Relaxed crystal structures

Yb2(CN2)3 (R-3c), relaxed in r2SCAN:
{"group": "R-3c", "cell": {"a": 6.293, "c": 29.728}, "sites": [["Yb", "12c", 0, 0, 0.1641], ["C", "18e", 0.2968, 0, 0.25], ["N", "36f", 0.0049, 0.4076, 0.9557]]}

Lu2(CN2)3 (R-3c), relaxed in r2SCAN:
{"group": "R-3c", "cell": {"a": 6.269, "c": 29.46}, "sites": [["Lu", "12c", 0, 0, 0.1641], ["C", "18e", 0.2965, 0, 0.25], ["N", "36f", 0.0042, 0.4099, 0.9559]]}

Nd3W2N6 (I4/mmm), relaxed in r2SCAN:
{"group": "I4/mmm", "cell": {"a": 3.969, "c": 19.594}, "sites": [["Nd", "2a", 0, 0, 0], ["Nd", "4e", 0, 0, 0.1825], ["W", "4e", 0, 0, 0.4039], ["N", "4e", 0, 0, 0.3034], ["N", "8g", 0, 0.5, 0.0877]]}
